Relaxed surfaces of Ag2CdZn3Ga2S8 (P1)

Miller indices refer to the conventional cell with roughly a = 6.5 Å, b = 6.8 Å, c = 8.0 Å, alpha = 90.2°, beta = 90.0°, gamma = 90.1°. A slab's termination, or an adsorbate's site, needn't be the most stable one. Unless it was free, the lattice is the bulk crystal's, which may come from another functional.

A (01-1) slab (6 Ag, 3 Cd, 6 Ga, 24 S and 9 Zn atoms), relaxed in r2SCAN+rVV10 with the first 16 atoms held:
48
Lattice="6.3985 0 0 -0.0133 10.2988 0 0 0 28.6657" pbc="T T F"
S 2.548 5.973 12.321
Ag 0.052 6.067 12.287
Zn 3.159 8.229 12.669
S 5.498 8.372 12.703
Cd 6.393 2.352 13.509
S 2.52 2.434 13.612
Ga 3.186 4.567 14.022
S 5.455 4.594 14.11
S 2.239 9.169 14.609
Ga 6.351 9.038 14.703
S 5.512 0.762 15.257
Zn 3.188 0.922 15.266
S 2.316 5.249 16.012
Zn 6.386 5.378 16.06
S 5.705 7.578 16.31
Ag 3.178 7.607 16.379
S 2.598 10.228 7.238
S 5.453 2.547 7.53
Ag 0.264 0.414 7.65
Zn 3.408 1.83 8.137
S 2.577 6.658 8.393
Ga 3.134 8.808 8.89
Cd 0.211 6.735 8.987
S 5.442 8.894 8.961
Ga 6.313 2.978 9.542
S 2.202 3.195 9.55
Zn 3.154 5.252 10.149
S 5.458 4.979 10.241
S 2.289 9.484 10.919
Zn 6.349 9.668 10.956
S 5.684 1.557 11.221
Ag 3.148 1.566 11.27
S 2.538 1.681 17.394
Ag 0.021 1.786 17.423
Zn 3.166 3.905 17.727
S 5.505 4.13 17.824
Cd 6.372 8.348 18.627
S 2.485 8.534 18.627
Ga 3.181 0.362 19.183
S 5.454 0.292 19.254
S 2.234 4.854 19.673
Zn 3.415 6.784 19.691
Ga 6.294 4.814 19.879
S 5.513 6.862 20.461
Zn 0.261 1.569 20.694
Ag 3.468 3.093 21.006
S 2.337 0.895 21.171
S 5.828 3.44 21.578

A (011) slab (6 Ag, 3 Cd, 6 Ga, 24 S and 9 Zn atoms), relaxed in r2SCAN+rVV10 with the first 19 atoms held:
48
Lattice="6.3985 0 0 0.0246 10.3219 0 0 0 28.8162" pbc="T T F"
Ag 3.192 8.613 11.448
S 5.718 8.54 11.465
Ag 0.065 4.32 12.276
S 2.562 4.338 12.374
Zn 3.182 2.096 12.774
S 5.507 2.061 12.93
Zn 6.399 7.922 13.592
S 2.329 7.853 13.71
Ga 3.2 5.777 14.047
S 5.468 5.869 14.035
S 2.246 1.102 14.685
Ga 6.358 1.173 14.83
S 5.53 9.412 15.149
Zn 3.191 9.354 15.285
Cd 6.406 4.898 16.143
S 2.533 5.013 16.08
S 5.713 2.511 16.541
Ag 3.186 2.584 16.523
Ag 0.084 8.613 17.351
S 2.616 0.053 7.339
S 5.499 7.835 7.712
Ag 0.286 9.972 7.807
Zn 3.427 8.495 8.278
S 2.349 3.609 8.529
S 5.453 1.591 8.886
Ga 3.138 1.516 8.952
Zn 0.192 3.511 9.104
S 2.237 7.086 9.65
Ga 6.345 7.239 9.683
S 5.481 5.161 10.13
Zn 3.151 5.007 10.19
Cd 6.371 0.6 11.046
S 2.51 0.749 11.017
S 2.582 8.649 17.445
Zn 3.203 6.434 17.817
S 5.53 6.327 18.027
S 2.294 1.75 18.733
Zn 6.369 1.898 18.693
S 5.493 10.152 19.148
Ga 3.224 10.01 19.209
Zn 3.398 3.483 19.65
S 2.264 5.438 19.737
Ga 6.326 5.413 19.977
S 5.534 3.311 20.312
Cd 0.269 8.725 20.825
Ag 3.554 7.165 21.098
S 2.58 9.43 21.257
S 5.856 6.629 21.79

A (001) slab (4 Ag, 2 Cd, 4 Ga, 16 S and 6 Zn atoms), relaxed in r2SCAN+rVV10 with the first 16 atoms held:
32
Lattice="6.3985 0 0 0.0189 6.6475 0 0 0 28.4377" pbc="T T F"
Ag 3.161 2.089 11.315
S 2.241 6.376 11.259
Ga 6.353 6.532 11.299
S 5.688 2.055 11.382
S 5.5 5.431 13.096
Zn 6.369 3.28 13.227
Zn 3.161 5.497 13.228
S 2.299 3.326 13.356
S 5.438 2.292 15.081
Ag 0.054 6.596 15.128
S 2.532 0.036 15.178
Ga 3.169 2.242 15.159
S 2.503 3.301 17.055
Zn 3.171 5.541 17.148
Cd 6.376 3.275 17.184
S 5.495 5.637 17.275
S 5.396 2.549 6.945
S 2.569 6.64 7.321
Ag 0.169 0.515 7.708
Ga 3.467 1.931 7.743
Cd 6.32 3.23 9.199
S 2.468 3.329 9.175
Zn 3.178 5.559 9.268
S 5.513 5.634 9.398
S 2.262 6.421 19.108
Ga 6.348 6.507 19.2
S 5.662 2.041 19.292
Ag 3.087 2.23 19.349
Zn 3.312 4.943 20.542
Zn 0.321 3.48 20.735
S 5.511 5.411 21.001
S 2.355 3.215 21.541

A (010) slab (4 Ag, 2 Cd, 4 Ga, 16 S and 6 Zn atoms), relaxed in r2SCAN+rVV10 with the first 16 atoms held:
32
Lattice="6.3985 0 0 0.0056 7.8813 0 0 0 25.5906" pbc="T T F"
S 5.718 3.815 10.468
Ag 3.192 3.881 10.501
Ga 3.2 0.038 10.663
S 5.468 0.116 10.713
S 2.329 1.843 11.743
Zn 0.001 1.972 11.697
Cd 0.014 5.896 11.701
S 2.538 6.025 11.727
S 5.53 2.109 13.847
Zn 3.191 1.977 13.914
Zn 3.207 5.938 13.967
S 5.531 5.811 14.063
S 2.271 3.947 14.788
Ga 6.383 3.908 14.945
Ag 0.084 0.079 15.018
S 2.581 0.029 15.104
S 5.589 2.069 7.097
S 5.591 5.753 7.222
Zn 3.517 1.997 7.864
Zn 3.498 5.819 7.927
S 2.249 3.9 8.084
Ga 6.303 3.874 8.224
Ag 6.371 0 8.299
S 2.524 7.864 8.482
S 5.711 3.818 17.116
Ag 3.14 3.965 17.19
Ga 3.217 0.058 17.364
S 5.527 0.105 17.451
Zn 0.411 1.924 17.74
Cd 0.44 5.922 17.827
S 2.485 1.878 18.456
S 2.743 6.074 18.514
